Relaxed surfaces of CrHf15O32 (P1)

Miller indices refer to the conventional cell with roughly a = 8.9 Å, b = 8.9 Å, c = 8.9 Å, alpha = 110.8°, beta = 107.3°, gamma = 110.3°. A slab's termination, or an adsorbate's site, needn't be the most stable one. Unless it was free, the lattice is the bulk crystal's, which may come from another functional.

A (2-10) slab (3 Cr, 45 Hf and 96 O atoms, net moment 6 μB), relaxed in r2SCAN with the first 66 atoms held:
144
Lattice="8.8107 0 0 0.0189 14.1592 0 0 0 28.6898" pbc="T T F"
O 7.239 0.843 11.784
Hf 0.572 4.481 11.752
O 7.188 7.725 11.77
Hf 0.553 11.465 11.795
O 2.537 1.499 12.143
O 2.572 8.579 12.159
O 4.669 3.272 12.254
O 4.703 10.315 12.263
O 4.472 6.308 12.448
O 7.337 11.637 12.423
O 4.342 13.427 12.411
O 7.23 4.826 12.471
O 0.609 13.447 12.526
Hf 6.554 2.675 12.595
O 8.759 2.683 12.627
O 0.727 6.391 12.575
Hf 6.596 9.613 12.551
O 8.793 9.587 12.65
Hf 6.392 13.375 12.766
Cr 6.34 6.295 13.025
Hf 3.556 11.638 13.517
Hf 3.579 4.556 13.556
O 5.509 1.087 13.738
O 5.526 8.108 13.781
Hf 3.432 0.901 13.873
O 1.348 4.357 13.917
Hf 3.437 8.046 13.897
O 1.298 11.39 13.875
O 5.474 5.111 14.325
O 5.438 12.22 14.322
O 7.538 6.875 14.377
O 7.592 13.945 14.406
O 1.377 1.131 14.53
O 2.814 13.251 14.455
O 7.052 2.863 14.641
O 1.422 8.2 14.592
O 7.048 9.956 14.624
O 3.594 2.855 14.702
Hf 0.682 6.214 14.692
O 2.929 6.187 14.688
O 3.584 9.99 14.72
Hf 0.729 13.292 14.698
Hf 0.343 2.8 14.904
Hf 0.326 9.861 14.897
Hf 6.349 0.987 15.678
Hf 6.349 8.127 15.723
O 8.367 4.667 15.862
O 8.39 11.763 15.89
O 4.091 0.687 16.04
Hf 6.305 11.602 16.022
Hf 6.267 4.426 16.064
O 4.162 7.964 16.054
O 8.286 1.541 16.429
O 8.27 8.619 16.412
O 1.607 3.277 16.533
O 1.591 10.393 16.524
O 4.24 4.599 16.693
O 1.245 6.389 16.681
O 4.152 11.946 16.74
O 1.394 13.429 16.717
Hf 3.499 2.574 16.821
O 6.323 6.408 16.795
O 6.46 13.512 16.844
O 5.697 2.548 16.92
Hf 3.477 9.796 16.865
O 5.681 9.804 16.896
O 1.046 8.563 7.501
O 1.218 1.394 7.663
O 1.139 4.987 7.687
O 7.43 3.296 7.874
O 7.384 10.381 7.889
O 1.015 12.368 7.885
O 7.34 6.512 8.345
Hf 0.546 6.835 8.326
O 6.495 13.438 8.285
Hf 0.526 3.253 8.359
Hf 0.45 10.256 8.452
Cr 1.006 13.995 8.493
Hf 6.495 11.608 9.163
Hf 6.526 4.412 9.251
O 4.212 4.293 9.473
O 4.297 11.479 9.456
O 8.524 0.72 9.596
Hf 6.48 0.666 9.693
O 8.506 8.394 9.672
Hf 6.515 7.822 9.774
O 4.31 8.023 9.843
O 4.382 0.986 9.932
O 8.445 4.564 9.966
O 1.767 6.739 10.013
O 8.386 11.543 10.01
O 1.952 13.95 10.037
O 1.483 2.776 10.204
O 1.646 9.901 10.177
O 5.804 6.022 10.302
O 6.389 2.762 10.382
O 6.176 9.786 10.38
Hf 3.761 6.078 10.517
Hf 3.789 13.167 10.511
Hf 3.532 2.73 10.645
Hf 3.681 9.827 10.602
O 5.992 13.105 10.673
Hf 0.741 8.06 11.427
Hf 0.642 1.002 11.458
O 2.647 4.615 11.618
O 2.665 11.718 11.587
Hf 3.267 6.342 17.168
Cr 3.251 13.389 17.398
Hf 0.468 4.565 17.893
Hf 0.483 11.661 17.892
O 7.083 4.376 18.086
Hf 0.326 8.12 18.144
O 7.109 11.498 18.111
Hf 0.334 1.057 18.155
O 2.43 1.079 18.246
O 2.441 8.246 18.199
O 2.327 5.124 18.628
O 2.373 12.18 18.632
O 4.452 13.765 18.665
O 4.074 2.953 18.768
O 4.484 6.685 18.771
O 7.058 8.214 18.752
O 4.132 10.095 18.787
O 7.112 1.148 18.873
O 0.367 2.88 18.95
Hf 6.481 6.226 18.883
O 8.614 6.274 18.938
O 0.312 9.955 18.932
Hf 6.531 13.343 18.911
O 8.647 13.354 18.945
Hf 6.025 2.851 19.18
Hf 6.095 9.959 19.164
O 5.627 4.761 20.16
Hf 3.539 5.05 20.244
O 5.639 11.91 20.17
Hf 3.386 1.579 20.269
Hf 3.468 8.622 20.258
Hf 3.562 12.064 20.267
O 5.274 1.717 20.647
O 5.346 8.862 20.66
O 3.042 6.791 21.029
O 3.063 13.841 20.984
O 2.895 3.345 21.069
O 2.902 10.372 21.067

A (101) slab (3 Cr, 45 Hf and 96 O atoms, net moment 6 μB), relaxed in r2SCAN with the first 67 atoms held:
144
Lattice="8.7955 0 0 0.0496 14.2817 0 0 0 28.7007" pbc="T T F"
O 3.756 13.179 11.741
O 3.903 5.98 11.839
Hf 1.82 6.103 11.908
O 8.512 2.65 11.977
O 8.532 9.819 11.955
Cr 1.703 13.123 12.093
O 3.84 1.973 12.348
O 5.915 0.076 12.425
O 3.837 9.048 12.365
O 5.97 7.221 12.479
O 1.287 0.686 12.631
O 5.383 11.35 12.647
O 8.616 13.054 12.631
Hf 7.828 0.757 12.719
O 1.902 4.157 12.72
O 5.502 4.242 12.749
O 8.599 5.951 12.669
Hf 7.862 7.947 12.711
O 1.312 7.96 12.699
O 1.933 11.351 12.729
Hf 7.585 4.247 12.969
Hf 7.502 11.386 12.951
Hf 4.678 13.173 13.657
Hf 4.735 6.03 13.786
O 6.708 2.334 13.904
O 6.695 9.548 13.878
Hf 4.629 2.566 14.086
O 2.541 6.201 14.066
Hf 4.633 9.733 14.083
O 2.501 13.311 14.056
O 6.622 12.637 14.432
O 8.769 3.616 14.564
O 8.436 7.969 14.635
O 8.753 10.888 14.58
O 8.354 0.59 14.733
O 2.575 2.364 14.723
O 6.754 5.544 14.67
O 2.599 9.535 14.724
O 4.665 0.576 14.805
Hf 1.815 4.372 14.843
O 4.714 7.742 14.833
Hf 1.863 11.492 14.912
O 4.067 4.409 14.967
Hf 1.595 7.79 15.041
O 4.107 11.571 14.97
Hf 1.61 0.638 15.098
Hf 7.584 2.391 15.834
Hf 7.617 9.498 15.819
O 0.604 5.971 15.981
O 0.801 13.052 16.079
Hf 7.513 13.176 16.148
O 5.381 2.61 16.196
O 5.41 9.723 16.218
Cr 7.347 5.915 16.334
O 0.686 1.839 16.605
O 0.738 9.046 16.589
O 2.818 0.013 16.719
O 2.813 7.149 16.666
O 6.956 0.751 16.939
O 2.232 4.141 16.887
O 5.464 5.845 16.872
O 5.498 13.024 16.909
Hf 4.711 0.738 16.951
O 7.577 4.143 16.969
Hf 4.726 7.83 16.96
O 7.596 11.23 16.96
O 2.4 11.314 16.99
O 5.289 6.265 6.719
O 2.344 2.426 7.596
O 2.192 9.804 7.558
O 2.645 6.064 7.862
O 2.377 13.136 7.914
Cr 4.498 6.197 8.05
O 0.18 7.31 8.201
O 8.626 0.296 8.272
Hf 1.781 0.714 8.464
O 8.093 4.189 8.503
Hf 2.024 8.078 8.502
O 4.325 4.454 8.587
Hf 1.752 11.402 8.645
O 8.416 11.387 8.616
Hf 2.255 4.071 8.684
O 4.187 7.888 8.662
Hf 8.045 6.039 9.363
O 5.679 6.206 9.641
Hf 7.931 13.276 9.558
O 5.611 13.339 9.698
O 0.996 2.473 9.761
O 1.021 9.564 9.808
Hf 7.783 2.777 9.912
Hf 7.79 9.86 9.983
O 2.959 0.918 10.117
O 1.044 5.464 10.141
O 5.681 2.467 10.168
O 3.152 10.913 10.15
O 5.695 9.646 10.252
O 1.022 12.92 10.311
O 3.099 3.72 10.49
O 2.619 7.775 10.533
O 7.619 0.704 10.645
Hf 5.012 4.422 10.619
O 7.754 7.813 10.562
Hf 4.731 7.866 10.748
Hf 4.932 11.658 10.682
Hf 4.817 0.69 10.782
O 7.184 4.505 10.871
O 7.153 11.639 10.854
Hf 1.942 2.394 11.609
Hf 1.964 9.611 11.633
O 6.905 7.721 16.558
Hf 4.321 4.219 17.144
Hf 4.425 11.39 17.4
Hf 1.555 5.983 17.911
O 8.202 6.191 18.183
Hf 1.785 13.082 18.167
Hf 1.47 2.445 18.289
O 3.562 2.451 18.345
Hf 1.545 9.531 18.282
O 3.642 9.268 18.4
O 8.165 9.322 18.632
O 3.535 5.568 18.684
O 7.983 13.191 18.73
O 8.21 2.429 18.846
O 3.53 12.584 18.799
O 5.314 0.733 18.901
O 5.66 3.886 18.9
O 5.757 7.65 18.866
Hf 7.621 11.208 18.919
Hf 7.707 4.398 19.002
O 1.345 0.598 19.088
O 0.98 4.338 19.143
O 5.659 10.83 19.13
Hf 7.28 0.752 19.178
O 1.188 7.662 19.233
O 0.941 11.27 19.168
Hf 7.819 7.637 19.624
Hf 4.852 2.491 20.076
Hf 5.028 8.978 20.097
Hf 4.805 5.734 20.241
O 6.921 5.773 20.383
O 6.52 1.752 20.793
O 6.828 8.865 20.895
O 4.207 7.439 21.038
O 4.288 4.059 21.156

A (1-11) slab (2 Cr, 30 Hf and 64 O atoms, net moment 4 μB), relaxed in r2SCAN with the first 32 atoms held:
96
Lattice="10.0211 0 0 0.087 10.0894 0 0 0 25.3418" pbc="T T F"
Hf 6.203 2.576 11.133
Hf 1.273 7.654 11.145
Hf 1.182 2.576 11.228
Hf 6.263 7.564 11.187
Hf 3.879 0.039 11.548
Hf 8.821 0.112 11.506
Hf 3.892 5.102 11.484
Hf 8.864 5.15 11.498
O 2.831 1.788 12.102
O 7.889 1.924 12.079
O 2.965 6.933 12.054
O 7.961 6.942 12.065
O 5.047 3.7 12.33
O 0.24 8.924 12.442
O 0.123 3.886 12.57
O 5.324 8.829 12.573
O 5.243 1.278 12.77
O 0.19 1.366 12.802
O 5.341 6.231 12.826
O 0.295 6.407 12.768
O 2.838 4.384 13.239
O 2.957 9.373 13.264
O 7.947 9.468 13.269
O 7.7 4.484 13.361
Hf 3.933 2.657 13.772
Hf 4.011 7.568 13.808
Hf 8.962 7.679 13.789
Hf 8.879 2.625 13.863
Hf 1.257 0.133 14.105
Hf 6.198 0.071 14.169
Hf 1.236 5.147 14.159
Cr 6.398 5.262 14.338
O 5.104 6.256 7.643
O 4.913 1.207 7.652
O 10.013 6.357 7.661
O 0.162 1.025 7.825
O 2.478 3.926 7.836
O 7.588 9.03 7.821
O 7.741 3.875 7.854
O 2.436 9.189 8.022
Hf 8.977 2.39 8.623
Hf 3.735 2.494 8.59
Hf 8.889 7.681 8.599
Hf 6.414 5.04 8.724
Hf 3.985 7.458 8.659
Hf 6.204 0.104 8.77
Hf 1.204 5.141 8.763
Cr 1.32 0.038 8.951
O 7.335 1.63 9.425
O 2.337 6.706 9.381
O 7.376 6.692 9.427
O 2.206 1.596 9.479
O 5.005 3.758 9.532
O 9.941 3.805 9.73
O 5.005 8.825 9.716
O 0.078 8.916 9.674
O 4.879 1.279 10.235
O 4.923 6.337 10.2
O 9.96 6.364 10.247
O 9.878 1.346 10.295
O 2.309 4.235 10.566
O 7.265 4.313 10.599
O 2.37 9.329 10.586
O 7.365 9.272 10.578
O 2.28 1.839 14.73
O 7.322 6.919 14.727
O 5.152 3.919 14.795
O 2.533 6.651 14.843
O 7.424 1.652 14.867
O 10.03 8.95 14.953
O 9.849 3.983 15.064
O 4.892 8.978 15.069
O 4.883 1.449 15.571
O 9.935 1.457 15.57
O 5.03 6.448 15.595
O 9.979 6.489 15.588
O 2.267 4.287 15.901
O 2.263 9.351 15.949
O 7.293 9.358 15.943
O 7.267 4.378 15.952
Hf 1.363 2.614 16.561
Hf 5.865 3.059 16.577
Hf 6.406 7.673 16.584
Hf 3.857 0.023 16.684
Hf 8.404 0.649 16.677
Hf 8.95 5.094 16.711
Hf 3.43 5.687 16.652
Hf 0.845 8.121 16.676
O 2.714 1.506 17.487
O 4.649 4.313 17.502
O 7.825 6.616 17.489
O 7.152 1.871 17.581
O 10.042 3.715 17.638
O 2.149 6.872 17.585
O 5.033 8.75 17.644
O 9.714 9.432 17.608

A (100) slab (2 Cr, 30 Hf and 64 O atoms, net moment 4 μB), relaxed in r2SCAN with the first 36 atoms held:
96
Lattice="8.7955 0 0 -3.1019 8.2466 0 0 0 28.8689" pbc="T T F"
O 1.854 2.168 12.136
O 4.633 6.159 12.292
O 4.407 3.127 13.041
Hf 0.777 7.075 13.043
Hf 6.661 3.021 13.08
O -1.476 6.979 13.13
O -0.222 3.756 13.178
O 1.987 5.119 13.197
O 2.618 7.866 13.192
Hf 1.064 0.767 13.322
O 7.781 1.059 13.286
Cr 4.04 4.985 13.528
O 3.118 0.612 13.972
O 5.923 4.768 14.025
Hf 1.065 4.139 14.844
Hf 6.905 0.017 14.911
O 6.135 2.129 14.894
O 0.36 6.222 14.915
O 1.029 2.104 14.962
O 3.81 6.178 14.984
O 3.242 3.815 15.115
O -2.789 7.89 15.109
Hf 4.084 1.9 15.181
Hf -1.759 6.034 15.157
O -0.879 4.2 15.784
O 5.008 0.094 15.856
Hf 0.983 0.86 16.719
O 7.533 0.855 16.702
O 1.637 4.837 16.794
Hf 3.88 4.935 16.785
O 5.785 5.624 16.81
O 2.875 1.602 16.893
O -0.952 7.134 16.897
Hf 7.025 2.855 16.979
O 4.942 2.997 16.983
Hf 1.11 6.871 16.978
O -1.386 5.585 6.546
O 5.761 1.889 6.793
O 3.954 6.54 7.427
O 0.147 0.002 7.604
Hf 6.796 0.361 7.58
O 3.089 3.78 7.617
Hf -0.25 4.368 7.565
Hf 4.056 2.071 7.837
O -0.484 2.399 7.919
Hf 6.036 6.266 7.908
O 4.792 0.009 8.163
O 1.014 5.503 8.617
O 7.053 4.55 8.78
Hf 3.133 5.295 9.004
O 2.612 1.208 9.058
Hf 0.647 0.973 9.354
O -1.512 7.096 9.43
O 7.183 0.72 9.498
O 4.847 2.706 9.487
Hf 0.587 7.387 9.64
O 5.017 5.825 9.655
Hf 6.869 2.826 9.829
O 0.065 2.759 10.348
O 2.514 6.858 10.356
O 2.809 3.991 10.571
O 0.207 0.035 11.213
O 3.679 0.235 11.341
O 6.63 4.183 11.332
O 0.067 5.926 11.294
Hf -2.299 6.18 11.311
Hf 3.795 2.279 11.358
O 6.042 1.745 11.507
Hf 3.796 7.99 11.542
Hf 1.019 4.08 11.598
O 3.153 6.75 17.496
O 0.264 2.596 17.677
O -2.742 8.185 18.452
O 3.227 4.054 18.65
O 6.941 4.174 18.649
Hf -1.849 6.264 18.603
Hf 4.124 1.975 18.671
Hf 4.049 7.982 18.744
O 1.206 8.153 18.677
O 0.357 5.694 18.798
O 6.352 1.682 18.924
Hf 1.115 3.738 19.158
O 4.997 6.075 19.173
O 2.25 1.816 19.703
O -1.026 7.169 20.282
O 4.603 2.924 20.386
Hf 6.703 3.269 20.407
Hf 1.181 6.883 20.365
O 3.176 7.282 20.425
Hf 4.032 4.949 20.452
O -0.143 3.148 20.553
O 1.975 4.999 20.791
Cr 2.117 0.577 20.986
O 5.9 4.813 21.301
O 3.716 0.191 21.571
O 1.032 0.684 22.098
